Relaxed point defects in Ga3BN4 (Cm)

Each is one defect in a periodic cell, named by the atoms that it adds and removes. Nearby atoms may have rearranged, and its site needn't be the most stable one. Unless it was free, the lattice is the bulk crystal's, which may come from another functional.

One N vacancy (B10Ga30N39, charge +3), loosely relaxed in r2SCAN:
79
Lattice="3.1672 -7.6124 4.6929 3.1672 7.6124 4.6929 -4.7874 0 9.3769" pbc="T T T"
Ga 0.033 0.006 0.08
Ga 1.298 -2.984 2.628
Ga 1.299 2.967 2.621
Ga 1.297 -0.02 2.655
N 1.293 -4.477 3.922
N 1.317 -1.492 3.888
N 1.323 1.471 3.872
N 1.299 4.463 3.915
Ga 3.156 -1.51 4.679
Ga 3.155 1.514 4.675
B 0.096 -1.413 4.924
B 0.098 1.405 4.919
N 0.179 -2.969 5.814
N 0.185 2.957 5.804
N 0.19 -0.001 5.858
N 2.755 -4.66 6.479
N 2.788 -1.547 6.515
N 2.787 1.545 6.512
N 2.754 4.658 6.482
N -2.76 -0.005 6.566
Ga 1.812 -3.084 6.901
Ga 1.821 -0.001 6.935
Ga 1.814 3.082 6.902
Ga 1.986 -6.273 6.987
Ga 1.98 6.266 6.992
Ga -1.127 -3.043 7.399
Ga 4.424 -1.561 7.429
Ga -1.106 0 7.432
Ga 4.421 1.548 7.429
Ga -1.12 3.056 7.381
N -1.006 -1.539 8.617
N -1.013 1.555 8.609
N 4.546 -0.003 8.651
N 1.856 -6.16 8.896
N 1.886 -3.16 8.891
N 1.891 0.001 8.899
N 1.88 3.157 8.893
N 1.854 6.156 8.902
Ga 0.735 -4.637 9.366
B 3.25 -3.563 9.385
Ga 0.833 -1.549 9.372
Ga 0.83 1.548 9.373
B 3.245 3.555 9.393
Ga 0.733 4.636 9.373
B -2.271 -1.543 9.635
B 3.297 0 9.581
B -2.273 1.635 9.576
N -2.197 -3.054 10.546
N -2.193 3.012 10.538
N -2.211 -0.09 10.574
N 3.433 -0.773 10.96
N 3.435 0.777 10.958
N 0.41 -4.592 11.194
N 0.463 -1.537 11.189
N 0.449 1.514 11.189
N 0.407 4.582 11.2
Ga -0.602 -6.098 11.65
Ga -0.556 -3.051 11.616
Ga -0.563 -0.017 11.622
Ga -0.553 3.037 11.62
Ga -0.602 6.089 11.659
Ga 2.006 -1.444 12.217
Ga 2.002 1.45 12.214
N 2.117 -3.027 13.291
N 2.115 3.032 13.292
N 2.056 0.004 13.449
N -0.558 -6.073 13.623
N -0.555 -3.032 13.585
N -0.557 0.003 13.599
N -0.557 3.04 13.586
N -0.563 6.092 13.63
Ga -1.643 -4.536 14.033
Ga -1.636 4.548 14.035
Ga 3.893 0 14.13
B 0.859 -3.006 14.309
B 0.858 3.042 14.317
B 0.828 0.022 14.365
N 0.923 -1.577 15.308
N 0.92 1.545 15.305

One N vacancy (B10Ga30N39, charge -3), loosely relaxed in r2SCAN:
79
Lattice="3.1672 -7.6124 4.6929 3.1672 7.6124 4.6929 -4.7874 0 9.3769" pbc="T T T"
N -0.228 -0.004 1.793
Ga 1.556 -0.004 2.569
Ga 1.286 -3.176 2.779
Ga 1.269 3.19 2.781
N 1.363 -1.589 3.817
N 1.343 1.591 3.809
B 0.106 -1.175 4.488
B 0.098 1.166 4.483
Ga -2.353 -0.001 4.66
Ga 3.147 1.257 4.687
N 0.203 -0.003 5.313
N 0.168 -3.527 6.134
N 0.196 3.527 6.111
N 2.854 -4.574 6.51
N -2.58 0.015 6.508
N 2.724 1.502 6.545
N 2.862 4.572 6.514
N 2.735 -1.513 6.55
Ga 1.851 -6.106 6.853
Ga 1.849 6.097 6.855
Ga 1.797 -3.078 6.962
Ga 1.811 3.081 6.965
Ga 1.638 -0.006 7.054
Ga -0.769 -0.01 7.271
Ga -1.086 3.162 7.413
Ga -1.118 -3.189 7.466
Ga 4.38 -1.441 7.487
Ga 4.364 1.498 7.48
N -1.059 -1.623 8.556
N -1.071 1.625 8.551
N 4.505 -2.942 8.722
N 4.456 0.025 8.724
N 4.481 2.962 8.739
N 1.834 -6.086 8.781
N 1.831 6.076 8.786
N 1.849 -2.999 8.955
N 1.839 2.995 8.956
N 1.868 0.001 9.083
B -2.312 -1.202 9.201
B -2.318 1.174 9.18
Ga 0.821 -4.544 9.363
Ga 0.736 -1.494 9.403
Ga 0.726 1.488 9.391
Ga 0.83 4.536 9.393
B 3.273 -2.935 9.785
B 3.226 0.016 9.794
B 3.259 2.934 9.805
N -2.21 -0.003 10.026
N 3.318 -1.387 10.676
N 3.319 1.402 10.666
N -2.236 -3.517 10.796
N -2.227 3.524 10.798
N 0.464 -4.545 11.191
N 0.317 1.489 11.236
N 0.441 4.565 11.21
N 0.307 -1.485 11.251
Ga -0.497 -6.078 11.576
Ga -0.864 0.009 11.562
Ga -0.521 6.113 11.577
Ga -0.625 -3.072 11.65
Ga -0.608 3.066 11.681
Ga 1.962 -1.49 12.179
Ga 1.983 1.498 12.154
N 2.078 -2.995 13.413
N 2.065 0.015 13.432
N 2.096 2.952 13.415
N -0.577 -6.087 13.481
N -0.563 6.067 13.495
N -0.538 -2.964 13.645
N -0.576 2.886 13.648
Ga -1.611 -4.519 14.066
Ga -1.586 -1.271 14.087
Ga -1.563 4.489 14.076
B 0.858 -3.232 14.313
B 0.878 2.916 14.481
B 1.164 0.101 14.691
N 0.955 1.481 15.317
N 0.969 -1.089 15.514
Ga 1.511 -0.016 18.705

One N vacancy (B10Ga30N39, charge +1), loosely relaxed in r2SCAN:
79
Lattice="3.1672 -7.6124 4.6929 3.1672 7.6124 4.6929 -4.7874 0 9.3769" pbc="T T T"
Ga 0.018 0 0.107
Ga 1.234 -0.009 2.642
Ga 1.295 -3.005 2.672
Ga 1.305 2.99 2.66
N 1.327 -4.5 3.913
N 1.324 -1.487 3.895
N 1.323 1.473 3.888
N 1.326 4.484 3.914
Ga 3.158 -1.512 4.692
Ga 3.155 1.505 4.689
Ga 3.157 4.549 4.679
B 0.101 -1.456 4.913
B 0.099 1.426 4.904
N 0.185 -3.023 5.844
N 0.186 3.005 5.838
N 0.191 -0.005 5.871
N 2.801 -4.639 6.499
N 2.798 -1.542 6.528
N -2.755 -0.002 6.54
N 2.798 1.541 6.524
N 2.79 4.643 6.503
Ga 1.861 -6.201 6.927
Ga 1.82 -3.088 6.922
Ga 1.821 3.085 6.928
Ga 1.867 6.218 6.936
Ga 1.824 0 6.975
Ga -1.112 -3.057 7.402
Ga -1.104 -0.004 7.424
Ga -1.114 3.057 7.399
Ga 4.431 -1.529 7.462
Ga 4.436 1.528 7.453
N -1.023 -1.541 8.617
N -1.03 1.537 8.611
N 4.551 0.004 8.688
N 1.859 -6.15 8.88
N 1.864 -3.134 8.894
N 1.869 0.002 8.93
N 1.857 3.111 8.895
N 1.863 6.137 8.887
Ga 0.743 -4.626 9.364
Ga 0.829 -1.541 9.384
Ga 0.813 1.536 9.381
Ga 0.751 4.613 9.365
B 3.261 -3.388 9.487
B 3.264 3.302 9.529
B -2.276 -1.57 9.622
B -2.276 1.565 9.614
B 3.29 0.025 9.769
N -2.2 -3.015 10.563
N -2.219 -0.004 10.577
N -2.193 3.018 10.556
N 3.391 -1.274 10.708
N 3.385 1.392 10.66
N 0.412 -4.587 11.199
N 0.437 -1.525 11.201
N 0.432 1.519 11.202
N 0.414 4.584 11.2
Ga -0.56 -3.042 11.624
Ga -0.567 -0.004 11.636
Ga -0.557 3.041 11.625
Ga -0.595 -6.099 11.653
Ga -0.596 6.095 11.655
Ga 2.075 -1.47 12.116
Ga 2.074 1.481 12.109
N 2.112 -3.024 13.298
N 2.106 3.024 13.302
N 2.08 0.006 13.375
N -0.554 -6.093 13.627
N -0.553 -3.037 13.592
N -0.553 -0.003 13.602
N -0.557 3.033 13.593
N -0.556 6.09 13.629
Ga -1.632 -4.553 14.049
Ga 3.898 -0.007 14.095
B 0.869 -3.017 14.302
B 0.854 -0.001 14.331
B 0.866 3.006 14.304
N 0.933 -1.541 15.296
N 0.933 1.546 15.294

One N vacancy (B10Ga30N39, charge -1), loosely relaxed in r2SCAN:
79
Lattice="3.1672 -7.6124 4.6929 3.1672 7.6124 4.6929 -4.7874 0 9.3769" pbc="T T T"
N -0.189 0.024 1.835
Ga 1.288 -3.117 2.765
Ga 1.479 -0.076 2.77
Ga 1.276 3.054 2.76
N 1.327 -4.604 4.001
N 1.342 -1.615 3.983
N 1.315 1.509 3.988
N 1.331 4.555 4.015
B 0.115 1.08 4.716
B 0.119 -1.661 4.902
N 0.251 -0.058 5.787
N 0.192 -3.081 5.877
N 0.191 3.503 6.087
N 2.819 -4.585 6.526
N -2.728 -0.011 6.478
N 2.8 1.569 6.536
N 2.84 4.648 6.521
N 2.826 -1.512 6.559
Ga 1.834 -6.126 6.899
Ga 1.837 -3.043 6.918
Ga 1.837 3.122 6.949
Ga 1.83 6.174 6.933
Ga 1.857 0.026 6.991
Ga -1.015 0.01 7.231
Ga -1.082 -3.136 7.373
Ga -1.125 3.213 7.402
Ga 4.426 -1.499 7.534
Ga 4.432 1.51 7.486
N -0.978 -1.556 8.433
N -1.012 1.593 8.414
N 4.498 0.025 8.734
N 1.877 -6.202 8.886
N 1.872 -3.096 8.906
N 1.83 3.03 8.915
N 1.858 6.04 8.901
N 1.814 0.018 8.951
B -2.278 -1.183 9.138
B -2.295 1.202 9.137
Ga 0.747 4.546 9.345
Ga 0.799 -4.625 9.353
Ga 0.799 -1.536 9.406
Ga -4.754 0.002 9.372
Ga 0.719 1.525 9.385
B 3.279 -3.33 9.575
B 3.264 3.034 9.687
B 3.249 0.106 9.814
N -2.157 0.011 9.899
N 3.301 1.66 10.624
N -2.236 -3.525 10.772
N -2.236 3.508 10.791
N 3.306 -0.96 10.901
N 0.442 -4.556 11.168
N 0.271 -1.485 11.21
N 0.266 1.45 11.215
N 0.449 4.53 11.185
Ga -0.958 -0.02 11.47
Ga -0.558 -6.067 11.565
Ga -0.561 6.044 11.568
Ga -0.625 -3.08 11.654
Ga -0.616 3.059 11.664
Ga 1.95 1.498 12.117
Ga 1.928 -1.423 12.156
N 2.119 2.994 13.332
N 2.064 -2.95 13.374
N 2.007 0.034 13.429
N -0.56 -6.05 13.477
N -0.549 6.052 13.482
N -0.561 -2.931 13.638
N -0.553 2.908 13.632
Ga 3.908 -0.071 14.02
Ga -1.597 -4.499 14.075
Ga -1.563 -1.3 14.075
Ga -1.55 1.26 14.074
Ga -1.561 4.486 14.093
B 0.847 -3.005 14.424
B 0.867 2.997 14.42
B 1.135 0.021 14.659
N 0.935 1.364 15.331
N 0.93 -1.324 15.354

One N vacancy (B10Ga30N39, charge +2, atomic moments summing to 0.7 μB), loosely relaxed in r2SCAN:
79
Lattice="3.1672 -7.6124 4.6929 3.1672 7.6124 4.6929 -4.7874 0 9.3769" pbc="T T T"
Ga 0.025 -0.002 0.09
Ga 1.304 -2.978 2.639
Ga 1.257 -0.003 2.638
Ga 1.307 2.974 2.636
N 1.307 -4.471 3.918
N 1.325 -1.477 3.885
N 1.326 1.473 3.882
N 1.307 4.465 3.92
Ga 3.157 -1.51 4.687
Ga 3.155 1.506 4.686
B 0.101 -1.416 4.916
B 0.101 1.415 4.918
N 0.184 -2.974 5.818
N 0.185 2.963 5.815
N 0.195 -0.002 5.863
N 2.781 -4.655 6.491
N 2.792 -1.546 6.525
N 2.793 1.542 6.524
N 2.778 4.653 6.493
N -2.756 -0.002 6.552
Ga 1.821 -3.091 6.907
Ga 1.82 3.087 6.908
Ga 1.919 -6.247 6.963
Ga 1.825 -0.002 6.968
Ga 1.923 6.249 6.964
Ga -1.122 -3.052 7.398
Ga -1.101 -0.003 7.424
Ga -1.122 3.048 7.396
Ga 4.423 -1.541 7.457
Ga 4.423 1.536 7.456
N -1.011 -1.543 8.612
N -1.013 1.539 8.611
N 4.548 -0.002 8.686
N 1.858 -6.157 8.891
N 1.877 -3.162 8.891
N 1.881 -0.002 8.928
N 1.875 3.155 8.891
N 1.859 6.154 8.893
Ga 0.73 -4.639 9.366
B 3.25 -3.529 9.411
Ga 0.834 -1.548 9.381
Ga 0.833 1.543 9.381
B 3.251 3.517 9.417
Ga 0.733 4.635 9.366
B -2.269 -1.564 9.617
B -2.269 1.561 9.61
B 3.299 -0.001 9.735
N -2.192 3.019 10.548
N -2.193 -3.017 10.552
N -2.212 -0.005 10.562
N 3.408 -1.146 10.806
N 3.407 1.166 10.799
N 0.409 -4.59 11.198
N 0.442 -1.528 11.196
N 0.44 1.523 11.196
N 0.41 4.586 11.198
Ga -0.557 -3.045 11.624
Ga -0.564 -0.002 11.628
Ga -0.556 3.042 11.623
Ga -0.601 -6.1 11.655
Ga -0.601 6.096 11.656
Ga 2.042 -1.463 12.161
Ga 2.042 1.462 12.158
N 2.108 -3.03 13.295
N 2.105 3.026 13.297
N 2.063 0 13.413
N -0.557 -6.09 13.626
N -0.556 -3.038 13.591
N -0.557 -0.001 13.601
N -0.557 3.034 13.591
N -0.557 6.087 13.628
Ga -1.635 -4.548 14.044
Ga -1.634 4.545 14.047
Ga 3.891 -0.002 14.11
B 0.861 -3.027 14.31
B 0.861 3.016 14.308
B 0.838 0.002 14.35
N 0.923 -1.557 15.308
N 0.924 1.552 15.305

One N vacancy (B10Ga30N39, charge -2, atomic moments summing to 0.7 μB), loosely relaxed in r2SCAN:
79
Lattice="3.1672 -7.6124 4.6929 3.1672 7.6124 4.6929 -4.7874 0 9.3769" pbc="T T T"
N -0.305 -0.003 1.767
Ga 1.438 -0.005 2.511
Ga 1.28 -3.189 2.761
Ga 1.263 3.206 2.761
N 1.371 -1.563 3.748
N 1.353 1.564 3.735
B 0.112 -1.169 4.467
B 0.105 1.162 4.46
Ga 3.127 1.306 4.642
Ga -2.335 0 4.667
N 0.223 -0.002 5.295
N 0.156 -3.511 6.126
N 0.187 3.508 6.099
N 2.843 -4.567 6.503
N 2.735 -1.501 6.498
N -2.574 0.014 6.515
N 2.724 1.489 6.498
N 2.853 4.568 6.508
Ga 1.821 -6.086 6.848
Ga 1.821 6.079 6.85
Ga 1.791 -3.068 6.948
Ga 1.629 -0.007 7.024
Ga 1.805 3.072 6.952
Ga -0.789 -0.011 7.295
Ga -1.078 3.135 7.435
Ga -1.113 -3.162 7.489
Ga 4.373 -1.444 7.46
Ga 4.358 1.501 7.455
N -1.076 -1.591 8.617
N -1.085 1.589 8.608
N -1.058 -4.647 8.727
N 4.501 -2.94 8.71
N 4.432 0.025 8.694
N 4.475 2.963 8.729
N -1.075 4.605 8.722
N 1.844 -6.086 8.775
N 1.841 6.076 8.781
N 1.843 -2.994 8.941
N 1.832 2.991 8.945
N 1.856 0.001 9.054
B -2.315 -1.205 9.298
Ga 6.252 -0.013 9.31
B -2.319 1.179 9.278
Ga 0.837 -4.547 9.372
Ga 0.741 -1.493 9.413
Ga 0.731 1.487 9.404
Ga 0.842 4.54 9.404
B 3.263 -2.933 9.781
B 3.217 0.015 9.772
B 3.248 2.934 9.799
N -2.212 -0.001 10.211
N 3.303 1.409 10.65
N 3.303 -1.397 10.657
N -2.225 -3.518 10.795
N -2.221 3.512 10.791
N 0.478 -4.561 11.202
N 0.451 4.582 11.223
N 0.329 -1.502 11.266
N 0.333 1.503 11.255
Ga -0.483 -6.084 11.605
Ga -0.61 -3.092 11.648
Ga -0.76 0.004 11.637
Ga -0.512 6.122 11.606
Ga -0.596 3.086 11.68
Ga 1.987 -1.506 12.188
Ga 2.004 1.511 12.163
N 2.087 0.016 13.431
N -0.564 -6.113 13.523
N -0.552 6.097 13.538
N -0.535 -2.978 13.638
N -0.567 2.906 13.644
Ga -1.607 -1.316 14.032
Ga -1.615 -4.529 14.062
Ga -1.568 4.502 14.072
B 0.868 -3.226 14.315
B 0.894 2.922 14.478
B 1.215 0.1 14.698
N 0.966 1.473 15.315
N 0.979 -1.101 15.496

One Ga vacancy (B10Ga29N40, charge -3), relaxed in r2SCAN:
79
Lattice="3.1672 -7.6124 4.6929 3.1672 7.6124 4.6929 -4.7874 0 9.3769" pbc="T T T"
Ga 0.011 -0.001 0.072
N -0.245 -0.001 1.862
Ga 1.274 -3.111 2.821
Ga 1.273 3.109 2.822
N 1.361 -4.653 4.041
N 1.321 -1.637 4.008
N 1.321 1.635 4.007
N 1.36 4.653 4.041
B 0.145 -1.186 4.623
B 0.145 1.185 4.623
Ga 3.092 -1.523 4.672
Ga 3.092 1.521 4.673
N 0.236 0 5.705
N 0.174 -3.598 6.173
N 0.174 3.593 6.172
N -2.747 0 6.432
N 2.862 -4.603 6.535
N 2.778 -1.561 6.53
N 2.777 1.56 6.53
N 2.862 4.601 6.535
Ga 1.874 -6.152 6.888
Ga 1.847 -0.001 6.927
Ga 1.874 6.15 6.888
Ga 1.806 -3.126 6.97
Ga 1.806 3.124 6.97
Ga -1.049 -0.002 7.193
Ga -1.115 -3.19 7.473
Ga 4.43 -1.521 7.451
Ga 4.43 1.52 7.451
Ga -1.116 3.188 7.473
N -1.02 -1.524 8.463
N -1.02 1.521 8.463
N 4.494 -0.001 8.634
N 1.869 -6.143 8.87
N 1.857 -3.021 8.941
N 1.791 -0.001 8.883
N 1.856 3.02 8.941
N 1.869 6.142 8.87
B -2.261 -1.155 9.289
B -2.261 1.151 9.287
Ga 0.851 -4.579 9.394
Ga 0.748 -1.529 9.363
Ga 0.748 1.527 9.363
Ga 0.851 4.578 9.393
B 3.263 -0.001 9.689
B 3.298 -2.904 9.805
B 3.297 2.901 9.805
N -2.088 -0.002 10.198
N 3.312 -1.381 10.585
N 3.311 1.38 10.585
N -2.231 -3.526 10.821
N -2.232 3.528 10.824
N 0.46 -4.6 11.213
N 0.333 -1.546 11.189
N 0.333 1.545 11.188
N 0.46 4.599 11.213
Ga -0.6 -6.093 11.56
Ga -0.697 -0.001 11.571
Ga -0.599 6.092 11.56
Ga -0.606 -3.118 11.667
Ga -0.605 3.117 11.667
Ga 2.01 -1.525 12.097
Ga 2.009 1.523 12.097
N 2.045 -0.001 13.289
N 2.109 -2.958 13.426
N 2.109 2.957 13.426
N -0.495 -6.14 13.507
N -0.495 6.137 13.507
N -0.548 -3.02 13.629
N -0.629 -0.001 13.559
N -0.549 3.019 13.63
Ga 3.863 -0.001 13.977
Ga -1.542 -4.585 14.099
Ga -1.543 4.583 14.099
B 0.812 -0.002 14.347
B 0.865 -2.929 14.479
B 0.864 2.927 14.477
N 0.905 -1.39 15.266
N 0.904 1.39 15.267

One B vacancy (B9Ga30N40, charge -3), loosely relaxed in r2SCAN:
79
Lattice="3.1672 -7.6124 4.6929 3.1672 7.6124 4.6929 -4.7874 0 9.3769" pbc="T T T"
N -0.436 0 1.791
Ga 1.297 -3.041 2.745
Ga 1.238 0 2.701
Ga 1.297 3.041 2.745
N 1.342 -1.497 3.921
N 1.342 1.497 3.921
N 1.344 -4.541 3.962
N 1.345 4.542 3.962
Ga 3.157 -4.557 4.695
Ga 3.157 4.557 4.695
B 0.088 -1.468 4.966
B 0.088 1.468 4.965
N 0.15 0 5.824
N 0.185 -2.843 5.886
N 0.185 2.844 5.885
N 2.85 -4.528 6.524
N 2.832 -1.513 6.51
N -2.754 0.001 6.531
N 2.831 1.514 6.51
N 2.851 4.529 6.524
Ga 1.792 -6.033 6.921
Ga 1.789 0 6.905
Ga 1.792 6.033 6.921
Ga 1.818 -3.022 6.963
Ga 1.818 3.023 6.963
Ga -1.099 -3.034 7.391
Ga 4.471 -1.532 7.419
Ga 4.471 1.532 7.419
Ga -1.099 3.034 7.391
Ga -1.08 0 7.474
N 5.017 0 8.226
N -1.084 -4.534 8.638
N -1.092 -1.565 8.644
N -1.092 1.566 8.643
N -1.084 4.534 8.639
N 1.489 0 8.701
N 1.83 -6.101 8.891
N 1.843 -3.081 8.926
N 1.843 3.081 8.926
N 1.83 6.101 8.891
Ga 0.748 -4.585 9.359
Ga 0.779 -1.532 9.37
Ga -4.689 0 9.362
Ga 0.779 1.532 9.37
Ga 0.748 4.585 9.359
B -2.295 -1.645 9.617
B -2.294 1.643 9.618
B 3.263 -3.121 9.726
B 3.263 3.119 9.726
N -2.211 -3.035 10.594
N -2.235 0.002 10.628
N -2.211 3.036 10.594
N 3.342 -2.075 10.822
N 3.342 2.073 10.82
N 0.416 -4.574 11.197
N 0.405 -1.52 11.204
N 0.405 1.521 11.204
N 0.416 4.575 11.196
Ga -0.608 -6.093 11.647
Ga -0.573 -3.051 11.628
Ga -0.597 0 11.61
Ga -0.573 3.052 11.628
Ga -0.608 6.094 11.647
Ga 2.049 -1.592 12.09
Ga 2.049 1.591 12.09
N 2.127 0 13.255
N -0.512 -6.038 13.618
N -0.556 -3.039 13.582
N -0.531 0 13.584
N -0.556 3.039 13.583
N -0.512 6.039 13.617
Ga -1.623 -1.519 14.061
Ga 3.938 0 14.075
Ga -1.623 1.519 14.062
B 0.88 -0.003 14.22
B 0.881 -3.01 14.318
B 0.881 3.008 14.317
N 0.968 -1.632 15.213
N 0.967 1.634 15.214

One B vacancy (B9Ga30N40, charge -2, atomic moments summing to 0.7 μB), loosely relaxed in r2SCAN:
79
Lattice="3.1672 -7.6124 4.6929 3.1672 7.6124 4.6929 -4.7874 0 9.3769" pbc="T T T"
N -0.442 0.001 1.785
Ga 1.299 -3.033 2.745
Ga 1.234 0 2.705
Ga 1.299 3.034 2.744
N 1.338 -1.496 3.925
N 1.338 1.497 3.925
N 1.348 -4.54 3.96
N 1.349 4.54 3.96
Ga 3.162 -4.556 4.696
Ga 3.162 4.556 4.697
B 0.088 -1.48 4.966
B 0.088 1.48 4.965
N 0.151 0 5.821
N 0.187 -2.869 5.868
N 0.187 2.87 5.867
N 2.855 -4.538 6.522
N 2.822 -1.518 6.506
N -2.754 0.001 6.518
N 2.822 1.517 6.506
N 2.855 4.538 6.522
Ga 1.785 -6.032 6.927
Ga 1.786 0 6.874
Ga 1.786 6.033 6.928
Ga 1.815 -3.038 6.953
Ga 1.816 3.038 6.952
Ga -1.088 -3.045 7.392
Ga 4.455 -1.563 7.406
Ga 4.455 1.564 7.406
Ga -1.089 3.045 7.391
Ga -1.085 0 7.453
N 4.916 0 8.28
N -1.076 -1.555 8.636
N -1.075 1.556 8.636
N -1.086 -4.539 8.656
N 1.479 -0.001 8.684
N -1.086 4.538 8.656
N 1.836 -6.098 8.893
N 1.85 -3.081 8.917
N 1.848 3.081 8.917
N 1.836 6.099 8.894
Ga 0.753 -4.582 9.355
Ga 0.788 -1.553 9.378
Ga -4.693 0.001 9.366
Ga 0.789 1.55 9.377
Ga 0.753 4.584 9.355
B -2.29 -1.612 9.62
B -2.29 1.61 9.622
B 3.264 -3.132 9.728
B 3.263 3.13 9.727
N -2.21 -3.017 10.592
N -2.242 0.004 10.611
N -2.21 3.02 10.592
N 3.338 -2.074 10.829
N 3.336 2.072 10.827
N 0.429 -4.556 11.194
N 0.408 -1.514 11.205
N 0.408 1.515 11.205
N 0.429 4.557 11.194
Ga -0.573 -6.076 11.637
Ga -0.571 -3.043 11.632
Ga -0.598 0.001 11.609
Ga -0.571 3.045 11.633
Ga -0.573 6.078 11.636
Ga 2.048 -1.59 12.104
Ga 2.047 1.589 12.104
N 2.119 -0.001 13.273
N -0.52 -6.051 13.603
N -0.55 -3.04 13.59
N -0.537 -0.001 13.586
N -0.55 3.04 13.591
N -0.52 6.052 13.603
Ga -1.626 -1.522 14.056
Ga 3.943 0.001 14.064
Ga -1.625 1.521 14.056
B 0.872 -0.006 14.232
B 0.874 -3.032 14.328
B 0.874 3.03 14.329
N 0.973 -1.614 15.239
N 0.974 1.618 15.242

One interstitial N atom (B10Ga30N41, charge +1), loosely relaxed in r2SCAN:
81
Lattice="3.1672 -7.6124 4.6929 3.1672 7.6124 4.6929 -4.7874 0 9.3769" pbc="T T T"
N -0.295 0.021 1.836
Ga 1.27 -3.118 2.619
Ga 1.284 2.987 2.652
Ga 1.08 -0.037 3.052
N 1.282 -1.669 3.982
N 1.312 1.555 4.002
Ga 3.11 -4.563 4.652
Ga 3.132 -1.558 4.73
Ga -2.37 -0.046 4.706
Ga 3.138 1.53 4.708
Ga 3.104 4.533 4.657
B 0.039 -2.005 4.775
B 0.062 1.563 5.069
N 0.152 -3.154 5.816
N 0.152 3.114 5.828
N 0.142 0.412 6.091
N 2.795 -4.573 6.486
N 2.724 -1.493 6.54
N -2.775 -0.035 6.522
N 2.829 1.557 6.526
N 2.76 4.598 6.481
Ga 1.801 -6.09 6.937
Ga 1.793 -3.059 6.91
Ga 1.8 3.055 6.928
Ga 1.785 6.14 6.913
Ga 1.774 0.081 6.974
Ga -1.137 -3.068 7.352
Ga 4.379 -1.518 7.445
Ga -1.147 0.054 7.446
Ga 4.456 1.48 7.416
Ga -1.138 3.085 7.357
N 4.446 -3.108 8.588
N -1.027 -1.569 8.568
N -1.09 1.61 8.617
N 4.485 3.023 8.575
N 4.526 -0.01 8.657
N 1.815 -6.117 8.907
N 1.832 -3.136 8.873
N 1.841 0.006 8.928
N 1.799 3.016 8.876
N 1.862 5.983 8.906
Ga 0.692 -4.624 9.347
Ga 0.731 1.503 9.349
Ga 0.689 4.515 9.343
B 3.223 -3.407 9.433
Ga 0.821 -1.543 9.359
Ga -4.766 -0.008 9.368
B -2.287 -1.763 9.55
B -2.303 1.767 9.573
B 3.241 2.973 9.606
B 3.258 0.058 9.727
N -2.224 -3.191 10.476
N 3.336 1.61 10.543
N -2.236 3.166 10.5
N -2.233 -0.666 10.718
N -2.24 0.636 10.724
N 3.326 -1.114 10.753
N 0.382 -4.583 11.177
N 0.388 -1.548 11.176
N 0.384 1.51 11.186
N 0.384 4.551 11.174
Ga -0.594 -6.114 11.615
Ga -0.607 -3.068 11.613
Ga -0.609 3.041 11.615
Ga -0.617 6.067 11.616
Ga -0.422 -0.02 11.819
Ga 2.048 -1.459 12.111
Ga 2.062 1.503 12.079
N 2.075 -3.009 13.267
N 2.078 3.024 13.258
N 2.079 0.016 13.357
N -0.566 -6.053 13.578
N -0.593 -3.037 13.57
N -0.586 3.022 13.56
N -0.564 6.029 13.577
N -0.596 -0.015 13.673
B 0.838 -3.015 14.306
B 0.85 3.018 14.275
B 0.864 0.026 14.378
N 0.902 -1.53 15.288
N 0.938 1.479 15.259

One interstitial N atom (B10Ga30N41, charge +3), loosely relaxed in r2SCAN:
81
Lattice="3.1672 -7.6124 4.6929 3.1672 7.6124 4.6929 -4.7874 0 9.3769" pbc="T T T"
N -0.365 -0.053 1.793
Ga 1.241 -3.078 2.704
Ga 1.241 0.05 2.732
Ga 0.648 3.025 3.514
N 1.432 -4.572 3.929
N 1.323 -1.536 3.865
N 1.31 1.392 4.114
Ga 3.108 -1.487 4.63
Ga 3.153 1.469 4.731
Ga 3.091 4.523 4.726
B 0.098 -1.556 4.907
B 0.101 1.276 5.18
N 0.212 -3.115 5.825
N 0.167 -0.208 5.896
N 0.138 2.502 6.137
N 2.812 -1.547 6.461
N -2.762 -0.025 6.483
N 2.733 4.496 6.536
N 2.871 -4.596 6.581
N 2.872 1.454 6.553
Ga 1.82 -6.145 6.902
Ga 1.824 -3.054 6.875
Ga 1.826 -0.034 6.949
Ga 1.793 2.919 6.966
Ga 1.813 6.062 6.952
Ga -1.029 -3.092 7.311
Ga 4.456 -1.481 7.302
Ga -1.128 -0.103 7.371
Ga 4.511 1.526 7.407
Ga -1.178 2.923 7.462
N -1.111 -1.638 8.595
N 4.542 -0.015 8.569
N 4.421 -2.878 8.732
N -1.097 1.366 8.654
N 1.848 -6.111 8.894
N 1.879 -2.951 8.915
N 1.826 0.002 8.885
N 1.853 3.024 8.905
N 1.83 6.076 8.889
Ga 0.755 1.512 9.347
Ga 0.776 4.549 9.325
Ga 0.821 -4.573 9.398
B -2.331 -2.007 9.412
Ga 0.69 -1.491 9.356
B 3.205 -2.464 9.486
B -2.317 1.055 9.503
B 3.273 0.085 9.587
B 3.296 3.021 9.606
N -2.228 3.034 10.424
N -2.225 -3.138 10.514
N 3.324 -1.374 10.536
N 3.387 1.517 10.497
N -2.244 0.298 10.726
N 0.386 -4.56 11.207
N 0.35 -1.502 11.176
N 0.479 1.495 11.182
N 0.427 4.562 11.155
N -2.282 3.335 11.505
Ga -0.565 -6.113 11.61
Ga -0.6 -3.044 11.594
Ga -0.602 0.046 11.632
Ga -0.574 6.069 11.574
Ga -0.124 3.018 11.949
Ga 2.026 -1.462 12.003
Ga 2.163 1.477 12.045
N 2.089 -3.002 13.258
N 2.121 -0.001 13.259
N 2.135 3.013 13.261
N -0.529 -6.192 13.584
N -0.507 -2.972 13.578
N -0.541 0.012 13.567
N -0.542 5.95 13.557
N -0.558 3.005 13.736
B 0.867 -2.548 14.03
Ga 3.92 -0.014 14.036
Ga -1.533 -4.593 14.112
Ga -1.626 7.528 14.051
B 0.881 0.076 14.261
B 0.9 2.956 14.385
N 0.976 -1.45 15.147
N 0.992 1.522 15.225
